Relaxed structures: Im-3m Li(110) on I4/mcm Ta2B(001)

12 cells of Li(110) on 3 of Ta2B(001), with [1-1-1] along [010]; the film is strained by +1.7% and −4.1% in the plane and +0.4% along its normal. The learned potential PET-MAD placed the film on the substrate, for up to three pairs of terminations. DFT then relaxed up to 6 Å on each side of the interface, with the rest of the substrate held and the rest of the film rigid, and the same atoms of each slab alone.

The interface (B30Li60Ta60), relaxed in r2SCAN+rVV10:
150
Lattice="5.7682 0 0 0 17.3046 0 0 0 35.84" pbc="T T F"
Ta 3.847 0.958 7.003
Ta 0.962 1.921 7.002
Ta 4.809 3.846 7.006
Ta 1.923 4.812 7.003
Ta 3.847 6.726 7.003
Ta 0.962 7.689 7.002
Ta 4.809 9.614 7.006
Ta 1.923 10.58 7.003
Ta 3.847 12.494 7.003
Ta 0.962 13.457 7.002
Ta 4.809 15.383 7.006
Ta 1.923 16.348 7.003
B 0.003 -0.001 8.143
B 2.885 2.882 8.14
B 0.003 5.767 8.143
B 2.885 8.65 8.14
B 0.003 11.535 8.143
B 2.885 14.419 8.14
Ta 1.903 0.982 9.377
Ta 4.787 1.903 9.378
Ta 0.983 3.865 9.377
Ta 3.867 4.787 9.378
Ta 1.903 6.75 9.377
Ta 4.787 7.672 9.378
Ta 0.983 9.633 9.377
Ta 3.867 10.556 9.378
Ta 1.903 12.518 9.377
Ta 4.787 13.44 9.378
Ta 0.983 15.401 9.377
Ta 3.867 16.324 9.378
B 0.001 -0.002 10.611
B 2.885 2.883 10.613
B 0.001 5.767 10.611
B 2.885 8.651 10.613
B 0.001 11.535 10.611
B 2.885 14.419 10.613
Ta 3.846 0.962 11.815
Ta 0.962 1.922 11.815
Ta 4.806 3.846 11.815
Ta 1.922 4.806 11.815
Ta 3.846 6.731 11.815
Ta 0.962 7.69 11.815
Ta 4.806 9.615 11.815
Ta 1.922 10.574 11.815
Ta 3.846 12.499 11.815
Ta 0.962 13.458 11.815
Ta 4.806 15.383 11.815
Ta 1.922 16.342 11.815
B 0 -0.001 13.012
B 2.884 2.884 13.01
B 0.001 5.769 13.012
B 2.884 8.653 13.01
B 0 11.536 13.012
B 2.884 14.42 13.01
Ta 1.918 0.965 14.239
Ta 4.802 1.918 14.24
Ta 0.966 3.85 14.24
Ta 3.85 4.802 14.239
Ta 1.92 6.735 14.24
Ta 4.804 7.687 14.24
Ta 0.966 9.618 14.241
Ta 3.85 10.57 14.241
Ta 1.919 12.502 14.241
Ta 4.803 13.454 14.241
Ta 0.965 15.386 14.24
Ta 3.849 16.338 14.24
B 5.765 0 15.497
B 2.884 2.883 15.497
B 0.003 5.768 15.497
B 2.884 8.653 15.499
B 0.001 11.536 15.498
B 2.884 14.419 15.499
Ta 3.831 0.95 16.647
Ta 0.949 1.933 16.644
Ta 4.818 3.835 16.644
Ta 1.937 4.817 16.647
Ta 3.84 6.722 16.647
Ta 0.952 7.7 16.649
Ta 4.817 9.605 16.649
Ta 1.934 10.585 16.65
Ta 3.836 12.488 16.65
Ta 0.952 13.467 16.65
Ta 4.816 15.372 16.649
Ta 1.929 16.35 16.646
B 5.765 0.002 17.442
B 2.884 2.884 17.445
B 0.003 5.766 17.441
B 2.884 8.652 17.442
B 0.001 11.536 17.442
B 2.884 14.421 17.44
Li 1.893 1.086 19.073
Li 4.788 1.805 19.07
Li 0.961 3.962 19.068
Li 3.856 4.671 19.069
Li 1.999 6.864 19.06
Li 4.876 7.51 19.09
Li 0.917 9.758 19.074
Li 3.802 10.397 19.102
Li 1.992 12.682 19.102
Li 4.873 13.303 19.073
Li 0.888 15.556 19.081
Li 3.761 16.192 19.069
Li 2.869 2.895 21.508
Li 0.039 11.55 21.515
Li 5.19 17.275 21.545
Li 0.763 5.784 21.578
Li 2.187 8.639 21.578
Li 3.803 14.43 21.614
Li 5.754 2.884 21.728
Li 3.657 5.812 21.721
Li 5.067 8.691 21.73
Li 2.924 11.541 21.742
Li 0.924 14.393 21.721
Li 2.295 17.264 21.722
Li 1.028 1.443 24.117
Li 3.912 1.443 24.117
Li 1.989 4.327 24.117
Li 4.873 4.327 24.117
Li 0.066 7.211 24.117
Li 2.95 7.211 24.117
Li 1.028 10.095 24.117
Li 3.912 10.095 24.117
Li 1.989 12.979 24.117
Li 4.873 12.979 24.117
Li 0.066 15.863 24.117
Li 2.95 15.863 24.117
Li 1.988 0.002 26.537
Li 4.872 0.002 26.537
Li 0.065 2.886 26.537
Li 2.95 2.886 26.537
Li 1.027 5.77 26.537
Li 3.911 5.77 26.537
Li 1.988 8.654 26.537
Li 4.872 8.654 26.537
Li 0.065 11.538 26.537
Li 2.95 11.538 26.537
Li 1.027 14.422 26.537
Li 3.911 14.422 26.537
Li 1.03 1.449 28.902
Li 3.914 1.449 28.902
Li 1.991 4.333 28.902
Li 4.875 4.333 28.902
Li 0.069 7.218 28.902
Li 2.953 7.218 28.902
Li 1.03 10.102 28.902
Li 3.914 10.102 28.902
Li 1.991 12.986 28.902
Li 4.875 12.986 28.902
Li 0.069 15.87 28.902
Li 2.953 15.87 28.902

The strained slab of Im-3m Li(110) alone (Li60), relaxed in r2SCAN+rVV10:
60
Lattice="5.7682 0 0 0 17.3046 0 0 0 23.04" pbc="T T F"
Li 1.029 1.449 6.737
Li 3.913 1.449 6.737
Li 1.99 4.333 6.737
Li 4.875 4.333 6.737
Li 0.068 7.217 6.737
Li 2.952 7.217 6.737
Li 1.029 10.101 6.737
Li 3.913 10.101 6.737
Li 1.99 12.985 6.737
Li 4.875 12.985 6.737
Li 0.068 15.869 6.737
Li 2.952 15.869 6.737
Li 1.988 0.001 9.101
Li 4.872 0.001 9.101
Li 0.066 2.885 9.101
Li 2.95 2.885 9.101
Li 1.027 5.77 9.101
Li 3.911 5.77 9.101
Li 1.988 8.654 9.101
Li 4.872 8.654 9.101
Li 0.066 11.538 9.101
Li 2.95 11.538 9.101
Li 1.027 14.422 9.101
Li 3.911 14.422 9.101
Li 1.027 1.441 11.517
Li 3.912 1.441 11.517
Li 1.989 4.325 11.517
Li 4.873 4.325 11.517
Li 0.066 7.21 11.517
Li 2.95 7.21 11.517
Li 1.027 10.094 11.517
Li 3.912 10.094 11.517
Li 1.989 12.978 11.517
Li 4.873 12.978 11.517
Li 0.066 15.862 11.517
Li 2.95 15.862 11.517
Li 1.988 0.001 13.938
Li 4.872 0.001 13.938
Li 0.065 2.885 13.938
Li 2.949 2.885 13.938
Li 1.027 5.769 13.938
Li 3.911 5.769 13.938
Li 1.988 8.653 13.938
Li 4.872 8.653 13.938
Li 0.065 11.537 13.938
Li 2.949 11.537 13.938
Li 1.027 14.421 13.938
Li 3.911 14.421 13.938
Li 1.03 1.448 16.303
Li 3.914 1.448 16.303
Li 1.991 4.332 16.303
Li 4.875 4.332 16.303
Li 0.069 7.216 16.303
Li 2.953 7.216 16.303
Li 1.03 10.1 16.303
Li 3.914 10.1 16.303
Li 1.991 12.985 16.303
Li 4.875 12.985 16.303
Li 0.069 15.869 16.303
Li 2.953 15.869 16.303

The interface (B30Li60Ta60), relaxed in r2SCAN+rVV10:
150
Lattice="5.7682 0 0 0 17.3046 0 0 0 35.84" pbc="T T F"
B 2.886 2.882 6.646
B 2.886 8.65 6.646
B 2.886 14.418 6.646
Ta 1.904 0.962 7.282
Ta 4.807 1.903 7.28
Ta 0.965 3.869 7.281
Ta 3.872 4.804 7.278
Ta 1.904 6.731 7.282
Ta 4.807 7.671 7.28
Ta 0.965 9.637 7.281
Ta 3.872 10.572 7.278
Ta 1.904 12.499 7.282
Ta 4.807 13.44 7.28
Ta 0.965 15.405 7.281
Ta 3.872 16.34 7.278
B 2.889 2.885 8.428
B 2.889 8.653 8.428
B 2.889 14.421 8.428
B 0.002 -0.001 8.536
B 0.002 5.767 8.536
B 0.002 11.536 8.536
Ta 3.853 0.982 9.695
Ta 0.986 1.918 9.697
Ta 4.785 3.852 9.697
Ta 1.918 4.785 9.696
Ta 3.853 6.751 9.695
Ta 0.986 7.686 9.697
Ta 4.785 9.62 9.697
Ta 1.918 10.553 9.696
Ta 3.853 12.519 9.695
Ta 0.986 13.454 9.697
Ta 4.785 15.389 9.697
Ta 1.918 16.321 9.696
B 0.002 -0.001 10.883
B 0.002 5.767 10.883
B 0.002 11.536 10.883
B 2.885 2.883 10.993
B 2.885 8.651 10.993
B 2.885 14.419 10.993
Ta 1.922 0.962 12.138
Ta 4.806 1.922 12.138
Ta 0.962 3.846 12.138
Ta 3.846 4.806 12.138
Ta 1.922 6.731 12.138
Ta 4.806 7.69 12.138
Ta 0.962 9.615 12.138
Ta 3.846 10.574 12.138
Ta 1.922 12.499 12.138
Ta 4.806 13.458 12.138
Ta 0.962 15.383 12.138
Ta 3.846 16.342 12.138
B 2.886 2.884 13.243
B 2.884 8.652 13.241
B 2.886 14.421 13.241
B 0.002 0.001 13.511
B 5.767 5.769 13.51
B 0 11.537 13.512
Ta 3.822 0.996 14.559
Ta 1 1.954 14.558
Ta 4.773 3.818 14.56
Ta 1.95 4.774 14.554
Ta 3.818 6.765 14.56
Ta 0.994 7.722 14.556
Ta 4.77 9.586 14.558
Ta 1.95 10.541 14.55
Ta 3.821 12.534 14.557
Ta 1.001 13.491 14.555
Ta 4.775 15.355 14.559
Ta 1.954 16.309 14.554
B 0 0.001 15.624
B 5.762 5.771 15.626
B 5.765 11.539 15.614
B 2.892 2.883 15.893
B 2.882 8.65 15.89
B 2.896 14.419 15.893
Ta 1.882 0.964 16.973
Ta 4.821 1.867 17.01
Ta 0.955 3.906 16.989
Ta 3.881 4.817 16.984
Ta 1.868 6.732 16.968
Ta 4.809 7.641 17.02
Ta 0.948 9.682 16.98
Ta 3.878 10.584 16.977
Ta 1.88 12.502 16.967
Ta 4.828 13.401 17.002
Ta 0.961 15.444 16.989
Ta 3.889 16.352 16.983
B 2.895 2.877 17.687
B 2.87 8.645 17.684
B 2.906 14.408 17.689
Li 0.133 5.813 19.431
Li 0.244 11.573 19.445
Li 0.214 0.068 19.451
Li 3.17 0.426 19.542
Li 4.373 3.263 19.51
Li 3.089 6.208 19.537
Li 1.313 8.565 19.517
Li 4.168 9.088 19.532
Li 3.22 12.076 19.49
Li 4.43 14.813 19.5
Li 1.534 2.873 19.557
Li 1.573 14.431 19.551
Li 5.56 1.785 21.998
Li 4.936 7.47 21.977
Li 2.331 10.478 21.965
Li 0.459 13.292 22.037
Li 1.69 16.207 22.026
Li 0.854 4.654 22.058
Li 3.719 4.671 22.108
Li 5.216 10.396 22.109
Li 3.377 13.324 22.149
Li 4.566 16.219 22.119
Li 2.688 1.778 22.181
Li 2.041 7.523 22.172
Li 0.724 0.335 24.555
Li 3.608 0.335 24.555
Li 1.685 3.22 24.555
Li 4.569 3.22 24.555
Li 2.647 6.104 24.555
Li 5.531 6.104 24.555
Li 0.724 8.988 24.555
Li 3.608 8.988 24.555
Li 1.685 11.872 24.555
Li 4.569 11.872 24.555
Li 2.647 14.756 24.555
Li 5.531 14.756 24.555
Li 2.646 1.779 26.976
Li 5.53 1.779 26.976
Li 0.723 4.663 26.976
Li 3.607 4.663 26.976
Li 1.684 7.547 26.976
Li 4.569 7.547 26.976
Li 2.646 10.431 26.976
Li 5.53 10.431 26.976
Li 0.723 13.315 26.976
Li 3.607 13.315 26.976
Li 1.684 16.199 26.976
Li 4.569 16.199 26.976
Li 0.726 0.342 29.341
Li 3.61 0.342 29.341
Li 1.688 3.226 29.341
Li 4.572 3.226 29.341
Li 2.649 6.11 29.341
Li 5.533 6.11 29.341
Li 0.726 8.995 29.341
Li 3.61 8.995 29.341
Li 1.688 11.879 29.341
Li 4.572 11.879 29.341
Li 2.649 14.763 29.341
Li 5.533 14.763 29.341

The interface (B30Li60Ta60), relaxed in r2SCAN+rVV10:
150
Lattice="5.7682 0 0 0 17.3046 0 0 0 35.84" pbc="T T F"
B 0.002 0.001 6.732
B 2.888 2.881 6.729
B 0.002 5.77 6.732
B 2.888 8.65 6.729
B 0.002 11.538 6.732
B 2.888 14.418 6.729
Ta 1.908 0.979 7.367
Ta 4.792 1.908 7.366
Ta 0.984 3.866 7.363
Ta 3.866 4.789 7.363
Ta 1.908 6.747 7.367
Ta 4.792 7.676 7.366
Ta 0.984 9.634 7.363
Ta 3.866 10.557 7.363
Ta 1.908 12.515 7.367
Ta 4.792 13.445 7.366
Ta 0.984 15.402 7.363
Ta 3.866 16.325 7.363
B 0.002 -0.002 8.561
B 2.887 2.885 8.56
B 0.002 5.767 8.561
B 2.887 8.653 8.56
B 0.002 11.535 8.561
B 2.887 14.421 8.56
Ta 3.855 0.969 9.805
Ta 0.97 1.915 9.806
Ta 4.799 3.854 9.805
Ta 1.915 4.799 9.805
Ta 3.855 6.737 9.805
Ta 0.97 7.684 9.806
Ta 4.799 9.623 9.805
Ta 1.915 10.568 9.805
Ta 3.855 12.505 9.805
Ta 0.97 13.452 9.806
Ta 4.799 15.391 9.805
Ta 1.915 16.336 9.805
B 0.002 -0.001 11.057
B 2.885 2.883 11.056
B 0.002 5.767 11.057
B 2.885 8.651 11.056
B 0.002 11.536 11.057
B 2.885 14.42 11.056
Ta 1.934 0.957 12.223
Ta 4.812 1.933 12.223
Ta 0.958 3.834 12.222
Ta 3.836 4.811 12.223
Ta 1.934 6.726 12.223
Ta 4.812 7.702 12.223
Ta 0.958 9.604 12.224
Ta 3.835 10.579 12.224
Ta 1.934 12.495 12.224
Ta 4.812 13.469 12.224
Ta 0.957 15.371 12.223
Ta 3.836 16.346 12.224
B 0 0 13.41
B 0.001 5.768 13.407
B 0 11.537 13.406
B 2.885 2.884 13.47
B 2.884 8.653 13.473
B 2.884 14.42 13.471
Ta 3.858 0.961 14.635
Ta 0.964 1.909 14.635
Ta 4.807 3.858 14.634
Ta 1.91 4.806 14.635
Ta 3.859 6.731 14.635
Ta 0.961 7.679 14.635
Ta 4.805 9.629 14.638
Ta 1.909 10.576 14.639
Ta 3.859 12.498 14.639
Ta 0.963 13.445 14.639
Ta 4.807 15.393 14.636
Ta 1.91 16.341 14.637
B 5.767 0 15.932
B 2.887 2.882 15.856
B 0 5.768 15.938
B 2.881 8.654 15.855
B 0 11.536 15.946
B 2.885 14.42 15.862
Ta 1.927 0.985 17.049
Ta 4.801 1.936 17.039
Ta 0.985 3.835 17.043
Ta 3.832 4.786 17.039
Ta 1.94 6.747 17.037
Ta 4.779 7.704 17.044
Ta 0.968 9.597 17.046
Ta 4.797 13.474 17.048
Ta 0.981 15.375 17.049
Ta 3.82 16.332 17.038
Ta 3.828 10.554 17.052
Ta 1.939 12.518 17.052
Li 0.027 5.773 19.431
Li 3.038 2.845 19.486
Li 2.617 8.655 19.497
Li 0.068 11.534 19.457
Li 3.078 14.396 19.47
Li 5.483 17.272 19.47
Li 2.913 5.763 19.65
Li 0.172 2.833 19.66
Li 5.479 8.72 19.664
Li 2.956 11.537 19.671
Li 0.203 14.368 19.65
Li 2.573 17.219 19.66
Li 1.323 1.415 22.091
Li 4.207 1.415 22.054
Li 1.929 4.315 22.083
Li 4.809 4.366 22.055
Li 0.631 7.182 22.068
Li 3.512 7.261 22.118
Li 1.35 10.104 22.059
Li 4.239 10.117 22.096
Li 1.828 13.019 22.076
Li 4.719 12.986 22.065
Li 3.245 15.815 22.145
Li 0.357 15.898 22.128
Li 2.205 0.002 24.547
Li 5.089 0.002 24.547
Li 0.282 2.886 24.547
Li 3.167 2.886 24.547
Li 1.244 5.77 24.547
Li 4.128 5.77 24.547
Li 2.205 8.654 24.547
Li 5.089 8.654 24.547
Li 0.282 11.538 24.547
Li 3.167 11.538 24.547
Li 1.244 14.422 24.547
Li 4.128 14.422 24.547
Li 1.243 1.445 26.967
Li 4.127 1.445 26.967
Li 2.204 4.329 26.967
Li 5.089 4.329 26.967
Li 0.282 7.213 26.967
Li 3.166 7.213 26.967
Li 1.243 10.097 26.967
Li 4.127 10.097 26.967
Li 2.204 12.982 26.967
Li 5.089 12.982 26.967
Li 0.282 15.866 26.967
Li 3.166 15.866 26.967
Li 2.208 0.008 29.333
Li 5.092 0.008 29.333
Li 0.285 2.893 29.333
Li 3.169 2.893 29.333
Li 1.246 5.777 29.333
Li 4.13 5.777 29.333
Li 2.208 8.661 29.333
Li 5.092 8.661 29.333
Li 0.285 11.545 29.333
Li 3.169 11.545 29.333
Li 1.246 14.429 29.333
Li 4.13 14.429 29.333
